Relaxed structures from a DFT study of interstitial H near the interface of SiO2 on Si(110)

They can include metastable forms and reference structures, such as a clean host or a free molecule. Learned potentials proposed many of the starting structures, and made any amorphous part.

A periodic cell (H7O73Si152, charge -1), relaxed in r2SCAN:
232
Lattice="10.8886 0 0 0 11.5491 0 -0.1241 0.8352 31.0585" pbc="T T T"
Si 1.531 4.101 0.536
Si 1.505 0.317 0.616
Si 7.932 2.159 0.627
Si 7.962 6.083 0.642
Si 2.875 6.049 0.687
Si 1.443 7.899 0.678
Si 2.731 9.87 0.708
Si 6.632 0.207 0.824
Si 2.912 2.2 0.766
Si 6.677 4.133 0.846
Si 8.079 9.927 0.812
Si 6.693 8.039 0.861
Si 9.51 2.206 2.43
Si 0.035 4.122 2.429
Si 9.52 6.042 2.449
Si 0.018 0.303 2.494
Si -0.004 7.957 2.551
Si 9.548 9.912 2.627
Si 5.351 0.248 2.75
Si 4.082 6.042 2.701
Si 3.994 9.885 2.698
Si 4.059 2.209 2.786
Si 5.411 4.12 2.783
Si 5.389 7.998 2.777
Si 1.304 0.283 4.503
Si 8.203 2.204 4.454
Si 1.286 4.131 4.471
Si 8.195 6.045 4.462
Si 1.307 7.957 4.524
Si 6.829 0.289 4.554
Si 2.634 2.215 4.608
Si 6.843 4.122 4.602
Si 2.665 6.041 4.56
Si 6.834 7.973 4.602
Si 2.639 9.891 4.588
Si 8.186 9.907 4.564
Si -0.026 0.29 6.447
Si 5.402 0.309 6.417
Si 10.845 4.115 6.423
Si 9.502 6.044 6.436
Si 4.056 2.231 6.478
Si 9.48 2.193 6.451
Si 5.445 4.134 6.5
Si 4.075 6.055 6.46
Si -0.021 7.959 6.465
Si 5.435 7.986 6.497
Si 4.07 9.915 6.475
Si 9.542 9.898 6.483
Si 8.055 2.059 8.348
Si 1.346 0.276 8.375
Si 2.707 2.204 8.406
Si 1.34 4.127 8.352
Si 6.811 4.068 8.409
Si 8.119 6.025 8.359
Si 2.712 6.052 8.385
Si 1.355 7.98 8.388
Si 6.789 7.971 8.419
Si 2.716 9.908 8.403
Si 8.197 9.854 8.399
H 5.594 10.174 8.414
Si 6.585 11.547 8.401
Si 9.48 2.188 10.234
Si -0.018 0.284 10.303
Si 4.05 2.228 10.344
Si -0.038 4.112 10.274
Si 5.428 4.136 10.316
Si 9.505 6.046 10.27
Si 4.075 6.063 10.313
Si -0.005 7.962 10.321
Si 5.428 7.992 10.342
Si 4.072 9.914 10.334
Si 9.542 9.892 10.314
Si 5.391 0.307 10.385
Si 2.67 2.207 12.244
Si 8.155 2.2 12.189
Si 1.322 4.135 12.206
Si 6.791 4.125 12.234
Si 2.704 6.048 12.226
Si 8.148 6.056 12.201
Si 8.159 9.901 12.227
Si 1.335 11.814 12.237
Si 1.339 7.968 12.265
Si 6.787 7.985 12.271
Si 2.698 9.891 12.263
Si 6.795 11.828 12.254
Si 4.071 2.183 14.131
Si 9.523 2.197 14.097
Si -0.029 4.129 14.131
Si 4.087 6.067 14.133
Si 9.493 6.061 14.127
Si 5.416 4.111 14.152
Si -0.025 7.973 14.194
Si 5.418 7.996 14.208
Si 4.033 9.903 14.22
Si 9.497 9.892 14.167
Si -0.022 11.817 14.163
Si 5.42 11.819 14.162
Si 8.209 2.198 16.03
Si 1.458 4.106 15.961
Si 2.718 6.064 16.03
Si 8.069 6.051 15.995
Si 2.769 2.163 16.073
Si 6.782 4.092 16.063
Si 8.079 9.904 16.056
Si 1.322 11.846 16.108
Si 6.781 11.852 16.074
Si 1.3 7.966 16.16
Si 6.703 7.989 16.194
Si 2.671 9.897 16.179
Si 9.497 5.936 17.815
Si 9.63 2.326 17.93
Si 0.17 4.19 17.858
Si 4.114 2.179 18.02
Si 5.452 4.106 18.017
Si 4.027 5.983 17.97
Si 10.68 7.959 18.011
Si 9.415 9.959 17.959
Si -0.05 11.818 18.043
Si 5.455 11.795 18.014
Si 5.283 7.937 18.157
Si 3.987 9.972 18.165
O 8.589 2.756 19.146
O 8.591 5.513 19.142
H 3.214 2.187 19.214
O 0.991 4.332 19.303
O 3.088 5.945 19.326
O 6.365 4.13 19.405
O 8.529 10.085 19.356
O 0.853 11.605 19.411
O 6.417 11.706 19.355
O 6.092 7.663 19.594
O 3.128 10.279 19.559
Si 7.952 4.136 19.715
Si 1.895 5.328 20.212
Si 0.275 7.918 20.296
Si 7.43 10.84 20.262
Si 1.762 10.655 20.36
O 1.026 6.559 20.8
O 1.054 9.263 20.771
H 9.84 7.941 20.949
Si 6.107 8.177 21.119
O 6.665 9.695 21.117
O 8.283 4.12 21.275
O 8.096 11.878 21.31
O 2.496 4.506 21.458
O 1.955 11.458 21.743
O 4.623 8.216 21.787
O 6.973 7.193 22.096
O 3.105 2.097 22.378
O 4.956 3.981 22.36
Si 3.359 3.688 22.52
Si 8.733 4.596 22.728
Si 7.707 0.829 22.796
O 6.612 2.01 22.791
O 9.19 6.158 22.803
Si 2.089 0.975 22.945
O 9.977 3.719 23.243
Si 8.099 7.265 23.277
O 0.716 1.689 23.427
Si 6.088 3.413 23.385
Si 4.443 8.333 23.393
O 8.415 8.859 23.443
O 9.037 1.277 23.569
O 7.376 4.371 23.609
O 7.022 11.164 23.582
O 3.198 9.272 23.767
Si 10.219 2.291 23.97
O 2.936 4.058 24.05
O 4.123 6.857 24
O 5.816 8.924 24.035
Si 7.229 9.706 24.198
O 2.688 11.772 24.253
H 0.36 9.212 24.639
O 0.781 10.073 24.616
O 5.342 3.271 24.828
O 7.826 6.844 24.84
Si 2.381 10.261 24.758
Si 3.892 3.795 25.342
Si 3.609 6.694 25.533
O 10.136 2.536 25.576
O 2.005 6.958 25.622
O 7.602 9.908 25.757
O 10.291 7.165 25.907
O 9.086 4.885 26.125
O 3.998 5.229 26.099
Si 8.814 6.479 26.077
O 3.251 2.674 26.293
O 2.859 10.016 26.291
H 6.711 12.25 26.285
O 4.369 7.843 26.365
Si 9.469 3.438 26.745
Si 0.81 7.027 26.709
Si 6.783 10.878 26.785
O 5.308 10.28 26.948
Si 4.073 9.274 27.064
O 8.128 2.799 27.4
O 8.14 7.043 27.427
O 1.368 1.295 27.569
O 0.882 5.734 27.645
Si 2.647 2.265 27.724
O 1.026 8.287 27.682
O 10.477 3.576 28.007
O 7.484 10.844 28.239
O 9.865 12.011 28.346
O 2.18 3.615 28.493
O 9.698 9.409 28.494
O 3.744 1.468 28.61
Si 0.801 4.454 28.607
O 3.86 8.899 28.625
O 7.374 4.953 28.691
Si 0.542 12.11 28.749
O 5.92 2.841 28.833
Si 7.444 3.354 28.766
Si 7.414 6.551 28.782
O 5.905 7.143 28.852
Si 0.371 9.166 28.854
O 1.121 10.603 28.908
Si 8.94 10.786 28.891
Si 4.762 7.995 29.633
Si 4.806 2.046 29.684
O 8.295 2.91 30.082
O 0.571 4.877 30.147
O 8.293 6.981 30.084
O 0.678 1.323 30.172
O 0.491 8.495 30.313
O 3.762 6.997 30.427
O 5.544 0.883 30.525
O 8.865 10.867 30.495
O 5.524 8.998 30.639
H 3.537 10.705 30.614
O 4.005 3.021 30.693
H 5.594 5.026 30.771

A periodic cell (H7O73Si152, charge -1), relaxed in r2SCAN:
232
Lattice="10.8886 0 0 0 11.5491 0 -0.1241 0.8352 31.0585" pbc="T T T"
Si 1.531 4.102 0.537
Si 1.505 0.32 0.614
Si 7.931 2.166 0.627
Si 7.968 6.085 0.643
Si 2.873 6.053 0.685
Si 1.441 7.903 0.675
Si 2.733 9.872 0.689
Si 6.635 0.214 0.835
Si 2.911 2.203 0.767
Si 6.675 4.138 0.848
Si 8.077 9.931 0.813
Si 6.694 8.039 0.862
Si 9.51 2.208 2.427
Si 0.04 4.119 2.432
Si 9.53 6.04 2.447
Si 0.018 0.305 2.492
Si 0.001 7.962 2.555
Si 9.549 9.914 2.623
Si 4.074 6.046 2.702
Si 3.999 9.884 2.674
Si 5.349 0.252 2.76
Si 4.053 2.208 2.788
Si 5.4 4.12 2.781
Si 5.392 7.995 2.778
Si 8.196 2.198 4.446
Si 8.189 6.034 4.446
Si 1.287 0.289 4.511
Si 1.29 4.128 4.477
Si 1.303 7.971 4.537
Si 6.829 0.279 4.568
Si 2.639 2.208 4.62
Si 6.836 4.117 4.595
Si 2.657 6.045 4.561
Si 6.837 7.963 4.604
Si 2.636 9.914 4.554
Si 8.182 9.899 4.553
Si 9.512 2.178 6.417
Si 10.851 4.113 6.431
Si 9.491 6.036 6.417
Si 4.087 9.928 6.401
Si -0.003 0.265 6.488
Si 5.432 0.3 6.46
Si 4.053 2.211 6.503
Si 5.425 4.132 6.488
Si 4.055 6.056 6.465
Si 5.419 7.984 6.493
Si 10.828 7.963 6.462
Si 9.508 9.908 6.484
Si 8.136 2.196 8.349
Si 6.769 0.273 8.401
Si 2.676 2.142 8.404
Si 1.353 4.092 8.351
Si 6.777 4.125 8.407
Si 2.69 6.036 8.383
Si 8.13 6.057 8.356
Si 1.286 7.92 8.383
Si 6.768 7.982 8.418
H 3.887 8.251 8.406
Si 2.903 9.613 8.398
Si 8.136 9.897 8.398
Si 1.437 11.677 8.373
Si 5.421 0.292 10.339
Si 4.05 2.204 10.315
Si 9.516 2.175 10.267
Si -0.028 4.112 10.267
Si 5.408 4.13 10.326
Si 9.496 6.037 10.282
Si 4.055 6.06 10.305
Si 5.415 7.984 10.348
Si 10.845 7.964 10.317
Si 9.51 9.902 10.31
Si 0.007 11.806 10.26
Si 4.087 9.919 10.401
Si 2.679 2.196 12.229
Si 8.153 2.193 12.195
Si 1.329 4.13 12.2
Si 6.787 4.117 12.237
Si 8.146 6.041 12.213
Si 2.699 6.05 12.223
Si 1.337 7.978 12.247
Si 8.158 9.892 12.234
Si 1.321 11.818 12.226
Si 6.798 11.815 12.237
Si 6.793 7.972 12.27
Si 2.696 9.911 12.29
Si 4.067 2.179 14.126
Si 9.523 2.194 14.102
Si -0.02 4.121 14.129
Si 4.083 6.068 14.131
Si 9.507 6.055 14.125
Si 5.419 11.819 14.147
Si 5.41 4.109 14.151
Si -0.017 7.975 14.187
Si 5.424 7.991 14.206
Si 4.038 9.899 14.234
Si 9.501 9.891 14.167
Si -0.022 11.816 14.161
Si 8.209 2.199 16.03
Si 1.462 4.103 15.961
Si 2.719 6.064 16.03
Si 8.076 6.05 15.991
Si 2.772 2.16 16.071
Si 6.783 4.094 16.059
Si 8.082 9.904 16.054
Si 1.325 11.845 16.106
Si 6.783 11.852 16.06
Si 1.303 7.965 16.157
Si 6.707 7.986 16.192
Si 2.674 9.895 16.188
Si 9.501 5.936 17.813
Si 9.632 2.326 17.931
Si 0.173 4.189 17.858
Si 4.121 2.18 18.015
Si 5.456 4.109 18.014
Si 4.029 5.984 17.969
Si 10.683 7.96 18.007
Si 9.418 9.96 17.957
Si -0.046 11.819 18.041
Si 5.459 11.795 18.005
Si 5.288 7.937 18.156
Si 3.991 9.973 18.17
O 8.593 2.759 19.147
O 8.595 5.515 19.14
H 3.221 2.189 19.209
O 0.995 4.333 19.303
O 3.094 5.944 19.326
O 6.429 11.708 19.341
O 6.369 4.134 19.401
O 8.536 10.084 19.357
O 0.861 11.608 19.406
O 6.094 7.662 19.594
O 3.137 10.285 19.566
Si 7.955 4.139 19.714
Si 1.898 5.33 20.211
Si 0.278 7.922 20.292
Si 7.434 10.843 20.256
Si 1.766 10.659 20.36
O 1.03 6.563 20.796
O 1.057 9.266 20.766
H 9.843 7.944 20.944
Si 6.108 8.181 21.117
O 6.664 9.701 21.11
O 8.283 4.125 21.274
O 8.096 11.882 21.305
O 2.496 4.51 21.46
O 1.953 11.462 21.743
O 4.625 8.219 21.787
O 6.976 7.199 22.095
O 3.104 2.1 22.378
O 4.955 3.984 22.36
Si 3.359 3.691 22.522
Si 8.733 4.601 22.728
Si 7.707 0.833 22.792
O 6.613 2.015 22.788
O 9.191 6.162 22.802
Si 2.088 0.979 22.945
O 9.976 3.722 23.242
Si 8.101 7.27 23.277
O 0.715 1.693 23.427
Si 6.088 3.416 23.385
Si 4.445 8.337 23.393
O 8.417 8.865 23.442
O 9.037 1.28 23.567
O 7.376 4.375 23.608
O 7.02 11.168 23.576
O 3.202 9.277 23.767
Si 10.218 2.294 23.969
O 4.123 6.861 24
O 5.819 8.926 24.034
O 2.938 4.059 24.053
Si 7.23 9.711 24.196
O 2.687 11.775 24.254
O 0.782 10.075 24.613
H 0.359 9.215 24.651
O 5.344 3.272 24.828
O 7.829 6.849 24.839
Si 2.382 10.264 24.758
Si 3.896 3.797 25.344
Si 3.612 6.697 25.534
O 10.134 2.538 25.576
O 2.008 6.96 25.628
O 7.603 9.917 25.755
O 10.293 7.166 25.908
O 9.085 4.887 26.125
O 4.003 5.232 26.099
Si 8.815 6.482 26.077
H 6.707 0.709 26.28
O 3.257 2.678 26.299
O 2.858 10.018 26.292
O 4.372 7.846 26.365
Si 9.468 3.44 26.745
Si 0.811 7.029 26.713
Si 6.781 10.886 26.781
O 5.308 10.285 26.943
Si 4.075 9.278 27.063
O 8.128 2.801 27.401
O 8.14 7.045 27.428
O 1.37 1.298 27.571
Si 2.649 2.268 27.729
O 0.883 5.738 27.651
O 1.022 8.291 27.684
O 10.478 3.578 28.006
O 7.481 10.854 28.236
O 9.863 12.017 28.345
O 2.18 3.618 28.497
O 9.692 9.415 28.494
O 3.743 1.47 28.618
Si 0.801 4.455 28.61
O 3.864 8.903 28.624
O 7.371 4.954 28.688
Si 0.541 12.115 28.75
O 5.922 2.838 28.838
Si 7.445 3.356 28.767
Si 7.413 6.553 28.782
O 5.905 7.145 28.851
Si 0.366 9.17 28.855
O 1.116 10.606 28.91
Si 8.936 10.794 28.889
Si 4.763 7.998 29.633
Si 4.807 2.049 29.692
O 8.297 2.917 30.084
O 8.293 6.98 30.084
O 0.674 1.328 30.172
O 0.568 4.876 30.151
O 0.482 8.499 30.314
O 3.762 7.002 30.426
O 5.539 0.888 30.54
O 8.859 10.874 30.493
O 5.528 9 30.638
H 3.525 10.709 30.584
O 4.007 3.03 30.697
H 5.599 5.036 30.768

A periodic cell (H7O73Si152, net moment 1 μB), relaxed in r2SCAN:
232
Lattice="10.8886 0 0 0 11.5491 0 -0.1241 0.8352 31.0585" pbc="T T T"
Si 1.529 4.099 0.527
Si 1.504 0.319 0.603
Si 7.927 2.161 0.618
Si 7.962 6.084 0.634
Si 2.871 6.049 0.675
Si 1.441 7.901 0.667
Si 2.729 9.872 0.695
Si 6.631 0.21 0.829
Si 2.911 2.202 0.76
Si 6.674 4.135 0.839
Si 6.692 8.04 0.847
Si 8.075 9.93 0.802
Si 9.503 2.2 2.422
Si 0.035 4.111 2.424
Si 9.528 6.036 2.438
Si 0.014 0.301 2.481
Si -0.002 7.957 2.544
Si 9.547 9.909 2.615
Si 4.076 6.04 2.692
Si 3.993 9.889 2.686
Si 5.349 0.251 2.759
Si 4.055 2.21 2.783
Si 5.406 4.119 2.775
Si 5.382 7.997 2.76
Si 8.191 2.193 4.444
Si 8.198 6.035 4.442
Si 1.294 0.291 4.491
Si 1.284 4.128 4.468
Si 2.652 6.04 4.544
Si 1.303 7.965 4.521
Si 6.821 0.27 4.572
Si 2.642 2.209 4.615
Si 6.841 4.117 4.591
Si 6.844 7.961 4.569
Si 2.629 9.906 4.568
Si 8.187 9.9 4.551
Si -0.02 0.285 6.448
Si 9.502 2.203 6.417
Si 10.847 4.134 6.425
Si 4.051 6.015 6.445
Si 9.488 6.065 6.425
Si 5.405 7.938 6.423
Si 4.056 9.881 6.448
Si 5.436 0.257 6.479
Si 4.064 2.186 6.492
Si 5.436 4.108 6.482
Si -0.021 7.968 6.464
Si 9.533 9.902 6.474
Si 8.137 2.224 8.35
Si 1.357 0.265 8.374
Si 6.796 0.285 8.402
Si 2.706 2.197 8.405
Si 1.338 4.124 8.352
Si 6.773 4.15 8.408
Si 2.71 6.043 8.384
Si 8.113 6.088 8.352
Si 1.351 7.968 8.387
Si 6.672 8.124 8.422
H 5.71 9.439 8.382
Si 2.725 9.883 8.402
Si 8.197 9.938 8.401
Si -0.009 0.281 10.303
Si 4.061 2.184 10.328
Si 9.505 2.203 10.27
Si -0.035 4.138 10.271
Si 5.419 4.112 10.333
Si 4.052 6.026 10.325
Si 9.488 6.072 10.272
Si -0.006 7.973 10.32
Si 9.535 9.9 10.325
Si 5.425 11.804 10.322
Si 5.398 7.948 10.413
Si 4.055 9.881 10.36
Si 2.681 2.201 12.237
Si 8.145 2.191 12.2
Si 1.322 4.134 12.208
Si 6.79 4.121 12.244
Si 2.694 6.05 12.241
Si 8.151 6.049 12.214
Si 8.16 9.894 12.24
Si 1.327 11.825 12.249
Si 6.789 11.809 12.236
Si 1.337 7.976 12.267
Si 6.794 7.974 12.304
Si 2.688 9.907 12.282
Si 4.068 2.184 14.134
Si 9.515 2.191 14.108
Si -0.027 4.118 14.136
Si 4.084 6.066 14.142
Si 9.503 6.055 14.133
Si 5.414 4.111 14.161
Si -0.022 7.973 14.201
Si 5.415 7.994 14.227
Si 4.034 9.905 14.23
Si 9.498 9.889 14.178
Si -0.027 11.817 14.176
Si 5.418 11.821 14.152
Si 8.205 2.2 16.039
Si 1.458 4.103 15.967
Si 2.714 6.063 16.038
Si 8.072 6.051 15.997
Si 2.77 2.162 16.078
Si 6.781 4.095 16.071
Si 8.078 9.906 16.062
Si 1.321 11.847 16.116
Si 6.78 11.854 16.066
Si 1.301 7.966 16.167
Si 6.705 7.988 16.206
Si 2.67 9.898 16.186
Si 9.499 5.939 17.819
Si 9.629 2.328 17.94
Si 0.17 4.19 17.867
Si 4.117 2.179 18.025
Si 5.449 4.11 18.027
Si 4.025 5.985 17.978
Si 10.681 7.961 18.018
Si 9.416 9.96 17.966
Si 5.455 11.796 18.011
Si -0.051 11.82 18.052
Si 5.284 7.937 18.167
Si 3.99 9.973 18.172
O 8.582 2.762 19.145
O 8.585 5.517 19.136
H 3.208 2.185 19.212
O 0.995 4.334 19.305
O 3.082 5.953 19.327
O 6.431 11.708 19.338
O 6.363 4.136 19.41
O 8.531 10.082 19.359
O 0.857 11.607 19.412
O 6.092 7.663 19.598
O 3.128 10.284 19.558
Si 7.95 4.143 19.721
Si 1.895 5.33 20.22
Si 0.275 7.922 20.306
Si 7.432 10.843 20.262
Si 1.765 10.66 20.367
O 1.022 6.56 20.803
O 1.057 9.266 20.772
H 9.837 7.948 20.948
Si 6.105 8.181 21.124
O 6.656 9.703 21.109
O 8.292 4.129 21.276
O 8.096 11.884 21.305
O 2.501 4.509 21.46
O 1.961 11.464 21.744
O 4.62 8.219 21.786
O 6.976 7.2 22.096
O 3.112 2.101 22.377
O 4.96 3.988 22.362
Si 3.365 3.692 22.525
Si 8.739 4.605 22.733
Si 7.71 0.837 22.794
O 6.617 2.019 22.786
O 9.193 6.168 22.804
Si 2.095 0.982 22.948
O 9.982 3.727 23.244
Si 8.1 7.273 23.279
O 0.721 1.697 23.425
Si 6.093 3.419 23.386
Si 4.44 8.338 23.393
O 8.414 8.867 23.445
O 9.043 1.283 23.562
O 7.38 4.378 23.609
O 7.024 11.172 23.579
O 3.194 9.275 23.766
Si 10.224 2.296 23.966
O 4.125 6.861 24.001
O 5.814 8.933 24.031
O 2.941 4.06 24.055
Si 7.226 9.714 24.198
O 2.69 11.776 24.256
H 0.353 9.223 24.631
O 0.777 10.082 24.613
O 5.349 3.273 24.829
O 7.826 6.849 24.841
Si 2.377 10.265 24.757
Si 3.901 3.8 25.345
Si 3.614 6.697 25.534
O 10.138 2.537 25.574
O 2.01 6.96 25.628
O 7.593 9.917 25.759
O 10.293 7.165 25.907
O 9.084 4.886 26.124
O 4.006 5.233 26.102
Si 8.816 6.48 26.073
H 6.698 0.711 26.284
O 3.262 2.68 26.302
O 2.853 10.017 26.291
O 4.374 7.848 26.365
Si 9.47 3.439 26.74
Si 0.812 7.029 26.709
Si 6.773 10.888 26.784
O 5.301 10.288 26.96
Si 4.069 9.278 27.061
O 8.129 2.799 27.398
O 8.142 7.041 27.427
O 1.371 1.297 27.568
Si 2.649 2.268 27.725
O 0.884 5.739 27.652
O 1.021 8.29 27.684
O 10.475 3.576 28.006
O 7.477 10.858 28.239
O 9.863 12.017 28.342
O 2.178 3.615 28.502
O 9.69 9.414 28.496
O 3.738 1.469 28.622
Si 0.799 4.454 28.604
O 3.852 8.896 28.623
O 7.373 4.951 28.702
Si 0.54 12.114 28.742
O 5.926 2.832 28.842
Si 7.448 3.352 28.762
Si 7.414 6.55 28.776
Si 0.364 9.17 28.85
O 5.904 7.139 28.852
O 1.115 10.606 28.916
Si 8.935 10.796 28.883
Si 4.759 7.993 29.622
Si 4.806 2.046 29.688
O 8.299 2.909 30.083
O 0.563 4.873 30.148
O 8.292 6.982 30.082
O 0.673 1.328 30.168
O 0.48 8.499 30.313
O 3.765 6.995 30.426
O 5.53 0.882 30.544
O 8.862 10.879 30.491
O 5.52 8.997 30.631
H 3.544 10.705 30.609
O 4.012 3.028 30.701
H 5.587 5.034 30.769

A periodic cell (H7O73Si152, net moment 1 μB), relaxed in r2SCAN:
232
Lattice="10.8886 0 0 0 11.5491 0 -0.1241 0.8352 31.0585" pbc="T T T"
Si 1.52 4.097 0.529
Si 1.498 0.314 0.608
Si 7.921 2.156 0.615
Si 7.956 6.079 0.642
Si 2.865 6.046 0.67
Si 1.435 7.898 0.668
Si 2.724 9.867 0.693
Si 6.627 0.205 0.823
Si 2.904 2.198 0.762
Si 6.668 4.13 0.84
Si 8.065 9.92 0.807
Si 6.683 8.029 0.877
Si 9.496 2.197 2.419
Si 0.021 4.11 2.424
Si 0.005 0.297 2.484
Si 9.516 6.04 2.45
Si -0.008 7.957 2.547
Si 9.536 9.905 2.621
Si 4.071 6.036 2.686
Si 3.993 9.883 2.68
Si 5.348 0.247 2.755
Si 4.053 2.204 2.782
Si 5.401 4.116 2.776
Si 5.377 7.99 2.8
Si 8.188 2.192 4.44
Si 1.286 0.288 4.494
Si 1.277 4.114 4.461
Si 2.638 6.03 4.527
Si 8.186 6.041 4.461
Si 1.298 7.963 4.523
Si 6.819 0.271 4.568
Si 2.638 2.204 4.61
Si 6.839 4.115 4.589
Si 6.825 7.966 4.626
Si 2.625 9.906 4.555
Si 8.177 9.896 4.562
Si 9.497 2.193 6.411
Si 10.852 4.118 6.421
Si 4.028 5.995 6.426
Si 9.506 6.045 6.421
Si 4.031 9.94 6.443
Si 5.429 0.286 6.468
Si 10.86 0.278 6.451
Si 4.053 2.202 6.491
Si 5.438 4.111 6.479
Si 10.861 7.966 6.467
Si 9.518 9.899 6.483
Si 5.336 7.97 6.587
H 4.54 7.908 8.024
Si 8.137 2.199 8.348
Si 1.341 0.275 8.382
Si 6.774 0.275 8.399
Si 2.7 2.199 8.409
Si 1.33 4.117 8.357
Si 6.777 4.123 8.407
Si 2.705 6.03 8.372
Si 8.153 6.037 8.355
Si 1.359 7.967 8.378
Si 2.708 9.905 8.394
Si 8.161 9.916 8.4
Si 6.834 7.979 8.451
Si -0.02 0.278 10.308
Si 4.06 2.198 10.328
Si 9.499 2.195 10.277
Si -0.028 4.12 10.282
Si 5.422 4.123 10.331
Si 4.071 6.052 10.301
Si 9.511 6.052 10.284
Si -0.005 7.971 10.309
Si 4.069 9.892 10.33
Si 9.522 9.896 10.319
Si 5.42 11.821 10.325
Si 5.445 7.974 10.358
Si 2.687 2.198 12.238
Si 8.142 2.194 12.203
Si 1.338 4.132 12.207
Si 6.792 4.127 12.243
Si 2.708 6.054 12.222
Si 8.152 6.055 12.212
Si 8.165 9.895 12.242
Si 1.339 11.815 12.239
Si 6.792 11.809 12.235
Si 1.343 7.976 12.255
Si 6.793 7.984 12.294
Si 2.708 9.898 12.264
Si 4.075 2.183 14.133
Si 9.526 2.191 14.102
Si -0.019 4.122 14.131
Si 4.087 6.069 14.135
Si 9.508 6.058 14.129
Si 5.416 4.114 14.158
Si -0.013 7.975 14.194
Si 5.422 7.994 14.222
Si 4.042 9.902 14.224
Si 9.507 9.891 14.177
Si -0.015 11.815 14.17
Si 5.423 11.819 14.151
Si 8.213 2.199 16.034
Si 1.462 4.104 15.964
Si 2.719 6.064 16.032
Si 8.079 6.052 15.996
Si 2.775 2.163 16.076
Si 6.788 4.095 16.065
Si 8.085 9.905 16.061
Si 1.327 11.848 16.115
Si 6.787 11.853 16.063
Si 1.305 7.967 16.162
Si 6.711 7.987 16.203
Si 2.675 9.898 16.18
Si 9.505 5.939 17.818
Si 9.633 2.329 17.938
Si 0.175 4.19 17.864
Si 4.123 2.18 18.022
Si 5.457 4.11 18.021
Si 4.03 5.984 17.972
Si 10.687 7.961 18.015
Si 9.421 9.96 17.966
Si 5.461 11.796 18.008
Si -0.047 11.821 18.051
Si 5.287 7.937 18.165
Si 3.994 9.974 18.168
O 8.588 2.763 19.144
O 8.592 5.518 19.137
H 3.217 2.187 19.21
O 0.998 4.333 19.303
O 3.088 5.948 19.321
O 6.435 11.707 19.335
O 6.369 4.138 19.405
O 8.536 10.082 19.36
O 0.861 11.609 19.411
O 6.09 7.662 19.599
O 3.132 10.286 19.553
Si 7.955 4.144 19.721
Si 1.901 5.329 20.217
Si 0.281 7.922 20.303
Si 7.435 10.842 20.262
Si 1.769 10.661 20.365
O 1.03 6.561 20.799
O 1.061 9.267 20.768
H 9.843 7.946 20.945
Si 6.105 8.181 21.125
O 6.658 9.702 21.108
O 8.29 4.13 21.276
O 8.096 11.883 21.306
O 2.504 4.509 21.458
O 1.963 11.464 21.744
O 4.621 8.22 21.791
O 6.976 7.2 22.098
O 3.111 2.101 22.379
O 4.96 3.987 22.363
Si 3.365 3.691 22.525
Si 8.738 4.604 22.734
Si 7.709 0.835 22.795
O 6.617 2.018 22.788
O 9.192 6.166 22.807
Si 2.095 0.981 22.949
O 9.982 3.725 23.244
Si 8.099 7.272 23.281
O 0.721 1.695 23.427
Si 6.092 3.418 23.389
Si 4.443 8.338 23.398
O 8.415 8.866 23.445
O 9.042 1.281 23.563
O 7.38 4.376 23.612
O 7.023 11.17 23.579
O 3.196 9.274 23.771
Si 10.222 2.295 23.967
O 4.128 6.862 24.007
O 5.816 8.932 24.036
O 2.94 4.061 24.054
Si 7.229 9.714 24.199
O 2.69 11.775 24.257
H 0.355 9.22 24.628
O 0.778 10.08 24.616
O 5.345 3.272 24.831
O 7.825 6.851 24.844
Si 2.378 10.265 24.76
Si 3.897 3.799 25.346
Si 3.612 6.696 25.539
O 10.134 2.538 25.575
O 2.007 6.958 25.627
O 7.599 9.918 25.76
O 10.291 7.169 25.912
O 9.084 4.89 26.126
O 4.003 5.231 26.105
Si 8.813 6.484 26.078
H 6.707 0.712 26.292
O 3.253 2.679 26.3
O 2.852 10.018 26.295
O 4.366 7.845 26.378
Si 9.465 3.441 26.74
Si 0.811 7.028 26.71
Si 6.776 10.886 26.784
O 5.302 10.288 26.947
Si 4.069 9.281 27.065
O 8.121 2.806 27.397
O 8.14 7.042 27.433
O 1.362 1.295 27.571
Si 2.641 2.266 27.724
O 0.879 5.737 27.652
O 1.027 8.287 27.687
O 10.47 3.575 28.007
O 7.472 10.846 28.244
O 9.854 12.012 28.353
O 2.173 3.612 28.502
O 9.69 9.408 28.491
O 3.733 1.467 28.618
Si 0.794 4.453 28.604
O 3.862 8.914 28.632
O 7.362 4.956 28.707
Si 0.534 12.111 28.747
O 5.919 2.834 28.843
Si 7.44 3.356 28.762
Si 7.412 6.555 28.784
Si 0.364 9.167 28.85
O 5.908 7.156 28.865
O 1.111 10.605 28.918
Si 8.93 10.784 28.888
Si 4.752 7.997 29.634
Si 4.799 2.045 29.686
O 8.293 2.91 30.08
O 0.558 4.872 30.149
O 8.29 6.983 30.092
O 0.668 1.325 30.173
O 0.475 8.496 30.314
O 3.744 6.988 30.409
O 5.525 0.879 30.539
O 8.854 10.855 30.496
H 3.532 10.705 30.602
O 4.003 3.023 30.7
O 5.492 8.983 30.677
H 5.58 5.034 30.771
